Relaxed structures from a DFT study of the coincidence interface of Rh(111) with N-terminated wurtzite AlN(000-1)

They can include metastable forms and reference structures, such as a clean host or a free molecule. Learned potentials proposed many of the starting structures, and made any amorphous part.

A slab (Al36N36Rh47), relaxed in r2SCAN with the first 18 atoms held:
119
Lattice="8.0621 4.6547 0 -8.0621 4.6547 0 0 0 29.0567" pbc="T T F"
N -0.894 1.54 22.467
N -3.581 3.091 22.467
N 1.794 3.091 22.467
N -6.268 4.643 22.467
N -0.894 4.643 22.467
N 4.481 4.643 22.467
N -3.581 6.195 22.467
N 1.794 6.195 22.467
N -0.894 7.746 22.467
Al 0.002 3.091 23.057
Al -2.685 4.643 23.057
Al 2.689 4.643 23.057
Al -5.373 6.195 23.057
Al 0.002 6.195 23.057
Al 5.377 6.195 23.057
Al -2.685 7.746 23.057
Al 2.689 7.746 23.057
Al 0.002 9.298 23.057
Rh -2.239 2.323 6.536
Rh 0.455 2.316 6.537
Rh -6.268 4.643 6.54
Rh -3.583 4.639 6.537
Rh -0.894 4.643 6.547
Rh 1.788 4.638 6.536
Rh 4.481 4.643 6.539
Rh -2.23 6.968 6.536
Rh 0.447 6.974 6.537
Rh 3.149 2.309 6.551
Rh 7.168 4.656 6.551
Rh 3.126 6.964 6.551
Rh -0.897 1.548 8.697
Rh 1.79 1.544 8.687
Rh -4.919 3.868 8.687
Rh -2.234 3.869 8.696
Rh 0.447 3.87 8.696
Rh 3.132 3.869 8.685
Rh 5.826 3.862 8.685
Rh -3.572 6.194 8.697
Rh -0.894 6.191 8.696
Rh 1.789 6.187 8.697
Rh 4.485 6.198 8.685
Rh 0.448 8.517 8.687
Rh 0.451 0.797 10.853
Rh -3.571 3.101 10.877
Rh -0.912 3.114 10.888
Rh 1.78 3.095 10.877
Rh 4.451 3.077 10.855
Rh -4.897 5.401 10.853
Rh -2.209 5.423 10.888
Rh 0.439 5.392 10.888
Rh 5.852 5.4 10.855
Rh 3.14 5.452 10.855
Rh -0.89 7.733 10.877
Rh 1.764 7.731 10.853
Rh -6.268 4.643 12.907
Rh 4.481 4.643 12.9
Rh 0.352 2.482 13.038
Rh -3.389 4.645 13.038
Rh 0.355 6.803 13.038
Rh -2.294 2.217 13.058
Rh 3.085 2.207 13.06
Rh 1.908 4.643 13.058
Rh 7.289 4.652 13.06
Rh -2.295 7.069 13.058
Rh 3.069 7.07 13.06
N -2.672 1.564 15.105
N 2.699 1.564 15.096
N 0.018 3.068 15.065
N -2.714 4.641 15.065
N 2.662 4.642 15.105
N 0.015 6.22 15.065
N -2.671 7.723 15.105
N 2.705 7.726 15.096
N -0.024 9.294 15.096
Al -0.894 4.643 15.457
Al -0.889 1.544 15.589
Al -3.578 3.096 15.597
Al 1.788 3.092 15.597
Al -6.268 4.643 15.569
Al 4.481 4.643 15.574
Al -3.58 6.189 15.589
Al 1.788 6.196 15.589
Al -0.891 7.741 15.597
N -0.892 1.541 17.535
N -3.581 3.093 17.538
N 1.792 3.091 17.538
N -6.268 4.643 17.505
N -0.894 4.643 17.463
N 4.481 4.643 17.51
N -3.582 6.192 17.535
N 1.792 6.196 17.535
N -0.892 7.745 17.538
Al -0.005 3.102 18.04
Al -2.673 4.644 18.04
Al -0.003 6.184 18.04
Al 2.688 4.644 18.051
Al -5.373 6.194 18.053
Al 5.378 6.195 18.051
Al -2.685 7.745 18.051
Al 2.689 7.747 18.053
Al 0.003 9.298 18.053
N -0.001 3.097 19.985
N -2.679 4.643 19.985
N 2.692 4.643 19.99
N -5.374 6.192 19.991
N -0.001 6.189 19.985
N 5.376 6.192 19.99
N -2.687 7.748 19.99
N 2.688 7.749 19.991
N 0.005 9.298 19.991
Al -0.893 1.542 20.512
Al -3.58 3.093 20.511
Al 1.792 3.092 20.511
Al -6.268 4.643 20.523
Al -0.894 4.643 20.522
Al 4.481 4.643 20.521
Al -3.58 6.193 20.512
Al 1.792 6.194 20.512
Al -0.893 7.744 20.511

A slab (Al36N36Rh47), relaxed in r2SCAN with the first 18 atoms held:
119
Lattice="8.0621 4.6547 0 -8.0621 4.6547 0 0 0 29.0567" pbc="T T F"
N -0.898 1.54 22.467
N -3.585 3.092 22.467
N 1.79 3.092 22.467
N -6.272 4.643 22.467
N -0.898 4.643 22.467
N 4.477 4.643 22.467
N -3.585 6.195 22.467
N 1.79 6.195 22.467
N -0.898 7.746 22.467
Al -0.002 3.092 23.057
Al -2.689 4.643 23.057
Al 2.686 4.643 23.057
Al -5.377 6.195 23.057
Al -0.002 6.195 23.057
Al 5.373 6.195 23.057
Al -2.689 7.746 23.057
Al 2.686 7.746 23.057
Al -0.002 9.298 23.057
Rh -0.447 0.769 6.546
Rh -4.478 3.087 6.546
Rh -1.793 3.092 6.548
Rh 3.581 3.092 6.544
Rh -5.83 5.418 6.543
Rh -0.455 5.419 6.546
Rh 2.239 5.424 6.543
Rh -1.79 7.743 6.543
Rh 0.894 7.746 6.548
Rh 0.892 3.104 6.559
Rh -3.146 5.412 6.559
Rh 4.936 5.415 6.559
Rh -3.141 2.315 8.698
Rh -0.447 2.313 8.698
Rh 2.238 2.308 8.69
Rh -7.169 4.64 8.696
Rh -4.486 4.645 8.709
Rh -1.793 4.647 8.698
Rh 0.898 4.647 8.709
Rh 3.574 4.647 8.69
Rh 6.27 4.638 8.709
Rh -3.13 6.975 8.69
Rh -0.447 6.971 8.696
Rh 2.235 6.973 8.696
Rh -1.754 1.53 10.867
Rh 0.889 1.524 10.888
Rh -3.165 3.838 10.867
Rh 2.212 3.834 10.865
Rh -5.852 3.88 10.877
Rh -0.461 3.907 10.867
Rh 4.909 3.907 10.865
Rh -4.439 6.189 10.865
Rh -1.777 6.199 10.888
Rh 0.919 6.212 10.877
Rh 3.569 6.207 10.888
Rh -0.447 8.492 10.877
Rh -0.308 0.549 13.048
Rh -4.738 3.077 13.048
Rh -1.793 3.092 12.967
Rh 3.581 3.092 12.964
Rh 2.304 5.308 13.048
Rh -5.762 5.532 13.048
Rh -0.334 5.65 13.048
Rh -1.922 7.744 13.048
Rh 0.753 3.088 13.051
Rh -3.064 5.299 13.051
Rh 4.993 5.543 13.051
N -0.011 0.009 15.087
N 0.014 3.087 15.088
N -2.693 4.659 15.088
N 2.674 4.663 15.096
N -5.388 6.175 15.096
N -0.015 6.176 15.087
N 5.361 6.184 15.088
N -2.666 7.747 15.096
N 2.708 7.744 15.087
Al -0.903 1.541 15.578
Al -3.581 3.096 15.578
Al 1.795 3.091 15.578
Al -6.282 4.622 15.561
Al -0.896 4.638 15.578
Al 4.474 4.638 15.578
Al -3.588 6.2 15.578
Al 1.777 6.214 15.561
Al -0.875 7.748 15.561
N -0.903 1.547 17.523
N -3.577 3.093 17.523
N 1.796 3.091 17.522
N -6.276 4.636 17.517
N -0.901 4.636 17.523
N 4.474 4.638 17.522
N -3.588 6.2 17.522
N 1.786 6.202 17.517
N -0.889 7.747 17.517
Al 2.682 4.649 18.044
Al -5.379 6.189 18.044
Al -0.003 6.193 18.044
Al -2.683 7.747 18.044
Al 2.688 7.746 18.044
Al -0.003 9.3 18.044
Al 0.001 3.091 18.05
Al -2.69 4.646 18.05
Al 5.371 6.193 18.05
N 0 3.091 19.99
N -2.69 4.645 19.99
N 2.685 4.645 19.987
N -5.377 6.193 19.987
N -0.002 6.194 19.988
N 5.372 6.194 19.99
N -2.688 7.746 19.987
N 2.687 7.746 19.988
N -0.002 9.299 19.988
Al -0.898 1.54 20.515
Al -3.585 3.092 20.515
Al 1.791 3.092 20.514
Al -6.273 4.642 20.514
Al -0.897 4.643 20.515
Al 4.476 4.642 20.514
Al -3.585 6.196 20.514
Al 1.789 6.196 20.514
Al -0.897 7.746 20.514

A slab (Al36N36Rh48), relaxed in r2SCAN with the first 18 atoms held:
120
Lattice="8.0621 4.6547 0 -8.0621 4.6547 0 0 0 29.0567" pbc="T T F"
N -0.894 1.547 22.467
N -3.581 3.098 22.467
N 1.794 3.098 22.467
N -6.268 4.65 22.467
N -0.894 4.65 22.467
N 4.481 4.65 22.467
N -3.581 6.201 22.467
N 1.794 6.201 22.467
N -0.894 7.753 22.467
Al 0.002 3.098 23.057
Al -2.685 4.65 23.057
Al 2.689 4.65 23.057
Al -5.373 6.201 23.057
Al 0.002 6.201 23.057
Al 5.377 6.201 23.057
Al -2.685 7.753 23.057
Al 2.689 7.753 23.057
Al 0.002 9.305 23.057
Rh -3.131 2.323 6.516
Rh -0.448 2.325 6.516
Rh 2.244 2.323 6.516
Rh -7.165 4.647 6.516
Rh -4.477 4.65 6.513
Rh -1.79 4.647 6.516
Rh 0.898 4.65 6.513
Rh 3.584 4.647 6.516
Rh 6.273 4.65 6.513
Rh -3.135 6.979 6.516
Rh -0.443 6.978 6.516
Rh 2.24 6.979 6.516
Rh -1.792 1.549 8.661
Rh 0.898 1.547 8.682
Rh -5.821 3.871 8.661
Rh -3.13 3.875 8.661
Rh -0.447 3.871 8.661
Rh 2.245 3.875 8.661
Rh 4.928 3.871 8.661
Rh -4.479 6.204 8.661
Rh -1.789 6.201 8.682
Rh 0.896 6.204 8.661
Rh 3.585 6.201 8.682
Rh -0.443 8.53 8.661
Rh -0.462 0.801 10.835
Rh -4.443 3.098 10.835
Rh 0.932 3.098 10.835
Rh -5.838 5.397 10.835
Rh -0.463 5.397 10.835
Rh 4.911 5.397 10.835
Rh -3.149 5.455 10.835
Rh 2.225 5.455 10.835
Rh -1.756 7.752 10.835
Rh -1.789 3.098 10.853
Rh 3.585 3.098 10.853
Rh 0.898 7.753 10.853
Rh -4.477 4.65 12.939
Rh 0.898 4.65 12.939
Rh 6.273 4.65 12.939
Rh -3.072 2.22 13.043
Rh 2.303 2.22 13.043
Rh -0.387 2.427 13.043
Rh -7.284 4.649 13.043
Rh -1.909 4.649 13.043
Rh 3.466 4.649 13.043
Rh -0.385 6.874 13.043
Rh -3.075 7.082 13.043
Rh 2.3 7.082 13.043
N -2.694 1.565 15.092
N 2.681 1.565 15.092
N -0.01 3.081 15.092
N -8.039 4.648 15.092
N -2.665 4.648 15.092
N 2.71 4.648 15.092
N -0.007 6.22 15.092
N -2.697 7.736 15.092
N 2.678 7.736 15.092
Al -0.897 1.539 15.576
Al -3.586 3.105 15.576
Al 1.789 3.105 15.576
Al -6.26 4.651 15.576
Al -0.886 4.651 15.576
Al 4.489 4.651 15.576
Al -3.584 6.194 15.576
Al 1.791 6.194 15.576
Al -0.899 7.759 15.576
N -0.897 1.54 17.522
N -3.585 3.105 17.522
N 1.79 3.105 17.522
N -6.261 4.65 17.522
N -0.886 4.65 17.522
N 4.488 4.65 17.522
N -3.585 6.195 17.522
N 1.79 6.195 17.522
N -0.898 7.759 17.522
Al 0 3.095 18.049
Al -2.682 4.65 18.049
Al 2.693 4.65 18.049
Al -5.374 6.205 18.049
Al 0 6.205 18.049
Al 5.375 6.205 18.049
Al -2.687 7.75 18.049
Al 2.687 7.75 18.049
Al 0.006 9.304 18.049
N 0.001 3.097 19.989
N -2.684 4.65 19.989
N 2.691 4.65 19.989
N -5.373 6.203 19.989
N 0.001 6.203 19.989
N 5.376 6.203 19.989
N -2.686 7.752 19.989
N 2.689 7.752 19.989
N 0.004 9.305 19.989
Al -0.894 1.546 20.516
Al -3.581 3.099 20.516
Al 1.793 3.099 20.516
Al -6.268 4.65 20.516
Al -0.893 4.65 20.516
Al 4.482 4.65 20.516
Al -3.581 6.201 20.516
Al 1.793 6.201 20.516
Al -0.894 7.754 20.516

A slab (Al36N36Rh48), relaxed in r2SCAN with the first 18 atoms held:
120
Lattice="8.0621 4.6547 0 -8.0621 4.6547 0 0 0 29.0567" pbc="T T F"
N -0.892 1.547 22.467
N -3.579 3.099 22.467
N 1.795 3.099 22.467
N -6.267 4.65 22.467
N -0.892 4.65 22.467
N 4.483 4.65 22.467
N -3.579 6.202 22.467
N 1.795 6.202 22.467
N -0.892 7.754 22.467
Al 0.004 3.099 23.057
Al -2.683 4.65 23.057
Al 2.691 4.65 23.057
Al -5.371 6.202 23.057
Al 0.004 6.202 23.057
Al 5.379 6.202 23.057
Al -2.683 7.754 23.057
Al 2.691 7.754 23.057
Al 0.004 9.305 23.057
Rh 0.449 0.773 6.484
Rh -3.579 3.099 6.485
Rh -0.892 3.096 6.484
Rh 1.795 3.099 6.485
Rh 4.483 3.096 6.484
Rh -4.92 5.428 6.484
Rh -2.238 5.428 6.484
Rh 0.455 5.428 6.484
Rh 3.136 5.428 6.484
Rh 5.829 5.428 6.484
Rh -0.892 7.754 6.485
Rh 1.795 7.75 6.484
Rh -2.233 2.321 8.632
Rh 0.449 2.322 8.632
Rh 3.141 2.321 8.632
Rh -6.267 4.65 8.643
Rh -3.579 4.653 8.632
Rh -0.892 4.65 8.643
Rh 1.796 4.653 8.632
Rh 4.483 4.65 8.643
Rh 7.171 4.653 8.632
Rh -2.238 6.977 8.632
Rh 0.454 6.976 8.632
Rh 3.136 6.977 8.632
Rh -0.892 1.547 10.825
Rh 1.768 1.54 10.804
Rh -4.915 3.903 10.804
Rh -2.215 3.854 10.804
Rh 0.459 3.903 10.804
Rh 3.159 3.854 10.804
Rh 5.834 3.903 10.804
Rh -3.579 6.202 10.825
Rh -0.92 6.195 10.804
Rh 1.795 6.202 10.825
Rh 4.455 6.195 10.804
Rh 0.472 8.509 10.804
Rh -3.579 3.099 12.86
Rh 1.795 3.099 12.86
Rh -0.892 7.754 12.86
Rh 0.403 0.675 13.034
Rh -0.784 3.105 13.034
Rh 4.591 3.105 13.034
Rh -2.284 5.33 13.034
Rh 3.091 5.33 13.034
Rh -4.982 5.516 13.034
Rh 0.392 5.516 13.034
Rh 5.767 5.516 13.034
Rh 1.903 7.76 13.034
N 0.017 0.021 15.085
N -0.025 3.097 15.085
N 5.35 3.097 15.085
N -2.671 4.676 15.085
N 2.704 4.676 15.085
N -5.355 6.178 15.085
N 0.02 6.178 15.085
N 5.394 6.178 15.085
N 2.663 7.752 15.085
Al -3.579 3.099 15.55
Al 1.795 3.099 15.55
Al -0.892 7.754 15.55
Al -0.892 1.547 15.588
Al -6.267 4.65 15.583
Al -0.892 4.65 15.583
Al 4.483 4.65 15.583
Al -3.579 6.202 15.588
Al 1.795 6.202 15.588
N -0.892 1.547 17.534
N -3.579 3.099 17.495
N 1.795 3.099 17.495
N -6.267 4.65 17.532
N -0.892 4.65 17.532
N 4.483 4.65 17.532
N -3.579 6.202 17.534
N 1.795 6.202 17.534
N -0.892 7.754 17.495
Al -5.369 3.099 18.048
Al 0.006 3.099 18.048
Al -2.684 4.649 18.048
Al 2.691 4.649 18.048
Al -5.372 6.203 18.048
Al 0.003 6.203 18.048
Al 5.378 6.203 18.048
Al -2.682 7.754 18.048
Al 0.003 9.304 18.048
N -2.685 1.551 19.988
N -5.367 3.099 19.988
N 0.008 3.099 19.988
N -2.685 4.647 19.988
N 2.69 4.647 19.988
N -5.373 6.205 19.988
N 0.002 6.205 19.988
N -2.68 7.754 19.988
N 0.002 9.302 19.988
Al -0.892 1.547 20.513
Al -3.579 3.099 20.522
Al 1.795 3.099 20.522
Al -6.267 4.65 20.513
Al -0.892 4.65 20.513
Al 4.483 4.65 20.513
Al -3.579 6.202 20.513
Al 1.795 6.202 20.513
Al -0.892 7.754 20.522

A periodic cell (Al36N36Rh83), relaxed in r2SCAN with the first 30 atoms held:
155
Lattice="8.0621 4.6547 0 -8.0621 4.6547 0 0 0 25.6194" pbc="T T T"
Rh -0.451 0.774 1.24
Rh -4.474 3.101 1.24
Rh -1.79 3.099 1.191
Rh 0.901 3.101 1.24
Rh 3.584 3.099 1.191
Rh -5.821 5.422 1.24
Rh -3.138 5.428 1.24
Rh -0.447 5.422 1.24
Rh 2.237 5.428 1.24
Rh 4.928 5.422 1.24
Rh -1.787 7.756 1.24
Rh 0.897 7.754 1.191
N -0.891 1.541 23.836
N -3.589 3.099 23.836
N 1.785 3.099 23.836
N -6.266 4.657 23.836
N -0.891 4.657 23.836
N 4.484 4.657 23.836
N -3.578 6.196 23.836
N 1.796 6.196 23.836
N -0.902 7.754 23.836
Al -2.676 1.566 24.466
Al 2.699 1.566 24.466
Al -0.02 3.099 24.466
Al 5.355 3.099 24.466
Al -2.675 4.632 24.466
Al 2.699 4.632 24.466
Al 0.012 6.221 24.466
Al 2.667 7.753 24.466
Al 0.012 9.287 24.466
Rh -3.122 2.309 3.418
Rh -0.44 2.341 3.418
Rh 2.252 2.308 3.422
Rh -7.185 4.648 3.422
Rh -1.809 4.647 3.418
Rh 0.896 4.65 3.435
Rh 3.566 4.648 3.422
Rh -4.477 4.65 3.435
Rh 6.271 4.652 3.435
Rh -3.127 6.995 3.422
Rh -0.435 6.962 3.422
Rh 2.248 6.996 3.422
Rh -1.786 1.548 5.613
Rh 0.898 1.547 5.608
Rh -5.825 3.878 5.614
Rh -3.136 3.87 5.613
Rh -0.45 3.879 5.613
Rh 2.238 3.87 5.614
Rh 4.925 3.879 5.614
Rh -4.473 6.202 5.614
Rh -1.791 6.204 5.608
Rh 0.902 6.203 5.614
Rh 3.583 6.201 5.608
Rh -0.448 8.525 5.614
Rh -0.445 0.776 7.809
Rh -4.475 3.095 7.809
Rh -1.79 3.099 7.816
Rh 0.9 3.096 7.807
Rh 3.584 3.099 7.81
Rh -5.817 5.423 7.823
Rh -3.133 5.43 7.807
Rh -0.451 5.426 7.809
Rh 2.236 5.424 7.823
Rh 4.924 5.425 7.807
Rh -1.79 7.759 7.823
Rh 0.897 7.754 7.806
Rh -3.135 2.327 10.008
Rh -0.449 2.321 10.008
Rh 2.236 2.329 10.01
Rh -4.479 4.648 10.015
Rh -1.787 4.649 10.008
Rh -7.167 4.652 10.004
Rh 0.896 4.653 10.015
Rh 3.592 4.652 10.01
Rh 6.274 4.651 10.015
Rh -3.137 6.971 10.01
Rh -0.447 6.976 10.004
Rh 2.242 6.979 10.004
Rh -1.766 1.57 12.21
Rh 0.884 1.561 12.221
Rh -3.127 3.842 12.21
Rh 2.211 3.849 12.202
Rh -5.836 3.912 12.198
Rh -0.478 3.885 12.21
Rh 4.92 3.914 12.202
Rh -4.44 6.189 12.202
Rh -1.795 6.184 12.221
Rh 0.936 6.196 12.198
Rh 3.602 6.207 12.221
Rh -0.472 8.499 12.198
Rh 3.584 3.099 14.298
Rh 0.897 7.754 14.295
Rh -0.382 0.662 14.375
Rh -4.605 3.097 14.375
Rh 0.643 3.085 14.374
Rh -2.995 5.213 14.374
Rh 2.312 5.307 14.379
Rh -5.753 5.548 14.379
Rh -0.385 5.537 14.375
Rh 5.043 5.653 14.374
Rh -1.93 7.752 14.379
N -0.011 0.015 16.396
N -5.351 3.099 16.396
N 0.025 3.097 16.388
N -2.696 4.672 16.388
N 2.685 4.668 16.391
N -5.386 6.19 16.391
N -0.01 6.182 16.396
N 5.363 6.183 16.388
N -2.67 7.749 16.391
Al -0.907 1.566 16.922
Al -3.56 3.101 16.922
Al 1.795 3.103 16.938
Al -6.272 4.647 16.939
Al -0.904 4.63 16.922
Al 4.482 4.647 16.938
Al -3.587 6.202 16.938
Al 1.791 6.206 16.939
Al -0.89 7.753 16.939
N -0.898 1.554 18.841
N -3.574 3.099 18.841
N 1.8 3.1 18.848
N -6.273 4.646 18.847
N -0.898 4.644 18.841
N 4.477 4.643 18.848
N -3.587 6.208 18.848
N 1.79 6.207 18.847
N -0.889 7.753 18.847
Al -0.002 0 19.431
Al -5.368 3.099 19.431
Al 0.002 3.099 19.43
Al -2.687 4.651 19.43
Al 2.688 4.653 19.435
Al -5.375 6.201 19.435
Al -0.001 6.197 19.431
Al 5.376 6.201 19.43
Al -2.684 7.753 19.435
N 0.001 3.099 21.337
N -2.686 4.65 21.337
N 2.689 4.651 21.34
N -5.374 6.202 21.34
N 0.001 6.202 21.338
N 5.376 6.202 21.337
N -2.686 7.753 21.34
N 2.689 7.754 21.338
N 0.001 9.305 21.338
Al -0.894 1.546 21.927
Al -3.584 3.099 21.927
Al 1.79 3.099 21.928
Al -6.269 4.652 21.927
Al -0.894 4.652 21.927
Al 4.482 4.653 21.928
Al -3.581 6.2 21.928
Al 1.794 6.201 21.927
Al -0.896 7.754 21.927

A periodic cell (Al36N36Rh83), relaxed in r2SCAN with the first 30 atoms held:
155
Lattice="8.0621 4.6547 0 -8.0621 4.6547 0 0 0 25.6194" pbc="T T T"
Rh -0.451 0.774 1.24
Rh -4.474 3.101 1.24
Rh -1.791 3.099 1.191
Rh 0.9 3.101 1.24
Rh 3.584 3.099 1.191
Rh -5.822 5.422 1.24
Rh -3.138 5.428 1.24
Rh -0.447 5.422 1.24
Rh 2.237 5.428 1.24
Rh 4.928 5.422 1.24
Rh -1.787 7.756 1.24
Rh 0.897 7.754 1.191
N -0.891 1.541 23.836
N -3.59 3.099 23.836
N 1.785 3.099 23.836
N -6.266 4.657 23.836
N -0.891 4.657 23.836
N 4.484 4.657 23.836
N -3.579 6.196 23.836
N 1.796 6.196 23.836
N -0.902 7.754 23.836
Al -2.676 1.566 24.466
Al 2.699 1.566 24.466
Al -0.02 3.099 24.466
Al 5.354 3.099 24.466
Al -2.676 4.632 24.466
Al 2.699 4.632 24.466
Al 0.011 6.221 24.466
Al 2.667 7.753 24.466
Al 0.012 9.287 24.466
Rh -3.088 2.307 3.42
Rh -0.406 2.34 3.424
Rh 2.286 2.307 3.422
Rh -7.15 4.647 3.422
Rh -4.445 4.649 3.432
Rh -1.776 4.647 3.423
Rh 3.599 4.648 3.424
Rh 6.307 4.649 3.436
Rh 0.931 4.65 3.434
Rh -3.093 6.995 3.422
Rh -0.4 6.963 3.421
Rh 2.281 6.994 3.42
Rh -1.722 1.545 5.618
Rh 0.96 1.548 5.612
Rh -5.763 3.877 5.614
Rh -3.075 3.868 5.615
Rh -0.388 3.878 5.616
Rh 2.3 3.87 5.615
Rh 4.986 3.876 5.615
Rh -4.411 6.202 5.614
Rh -1.727 6.2 5.609
Rh 0.964 6.202 5.614
Rh 3.649 6.2 5.611
Rh -0.386 8.524 5.616
Rh -0.352 0.769 7.824
Rh -4.387 3.095 7.817
Rh -1.704 3.095 7.811
Rh 0.986 3.099 7.815
Rh 3.67 3.102 7.819
Rh -5.734 5.425 7.808
Rh -3.045 5.427 7.806
Rh -0.363 5.423 7.821
Rh 2.328 5.429 7.813
Rh 5.02 5.422 7.815
Rh -1.699 7.75 7.812
Rh 0.984 7.751 7.813
Rh -3.022 2.324 10.012
Rh -0.335 2.318 10.011
Rh 2.35 2.32 10.012
Rh -7.043 4.646 10.016
Rh -4.364 4.648 10.011
Rh -1.671 4.649 10.009
Rh 1.013 4.648 10.017
Rh 3.696 4.649 10.009
Rh 6.385 4.644 10.022
Rh -3.019 6.966 9.996
Rh -0.327 6.984 10.017
Rh 2.359 6.971 10.012
Rh -1.624 1.533 12.202
Rh 1.026 1.524 12.222
Rh -3.018 3.841 12.204
Rh 2.363 3.835 12.224
Rh -5.645 3.875 12.211
Rh -0.315 3.911 12.199
Rh 5.051 3.904 12.178
Rh -4.31 6.187 12.195
Rh -1.643 6.201 12.209
Rh 1.078 6.213 12.223
Rh 3.719 6.218 12.234
Rh -0.282 8.487 12.248
Rh -1.647 3.104 14.287
Rh 3.764 3.109 14.299
Rh -2.96 5.295 14.344
Rh 5.105 5.538 14.342
Rh -0.201 0.574 14.418
Rh 0.918 3.084 14.368
Rh 2.412 5.301 14.406
Rh -5.633 5.539 14.394
Rh -0.24 5.628 14.401
Rh 1.484 7.736 14.431
Rh -1.772 7.754 14.362
N 5.258 6.205 16.346
N 2.597 1.514 16.426
N -0.066 3.094 16.352
N 5.297 3.095 16.351
N -2.799 4.648 16.355
N 2.597 4.683 16.431
N 7.941 4.691 16.449
N -0.116 6.168 16.435
N 2.485 7.752 16.36
Al -3.756 3.099 16.818
Al -1.011 1.574 16.936
Al 1.722 3.097 16.941
Al -1.002 4.625 16.929
Al 4.398 4.655 16.928
Al -3.665 6.195 16.93
Al -0.975 7.755 16.945
Al -6.391 4.652 16.97
Al 1.671 6.198 16.978
N -0.979 1.565 18.846
N -3.677 3.098 18.78
N 1.728 3.098 18.848
N -0.975 4.634 18.841
N 4.415 4.644 18.839
N -3.648 6.207 18.84
N -6.349 4.653 18.873
N 1.713 6.199 18.875
N -0.962 7.752 18.851
Al 2.625 1.547 19.436
Al -0.064 3.099 19.438
Al 5.312 3.098 19.437
Al -2.767 4.636 19.412
Al 2.626 4.649 19.436
Al 7.985 4.66 19.436
Al -0.078 6.192 19.439
Al 5.293 6.216 19.414
Al 2.616 7.754 19.433
N 2.652 1.549 21.34
N -0.037 3.099 21.341
N 5.336 3.099 21.34
N -2.73 4.644 21.325
N 2.653 4.648 21.34
N 8.019 4.652 21.341
N -0.043 6.2 21.342
N 5.331 6.208 21.327
N 2.649 7.753 21.339
Al -0.934 1.548 21.926
Al -3.623 3.099 21.93
Al 1.757 3.099 21.93
Al -0.934 4.65 21.927
Al -6.305 4.653 21.925
Al 4.447 4.654 21.927
Al -3.615 6.197 21.926
Al 1.757 6.199 21.925
Al -0.933 7.753 21.93
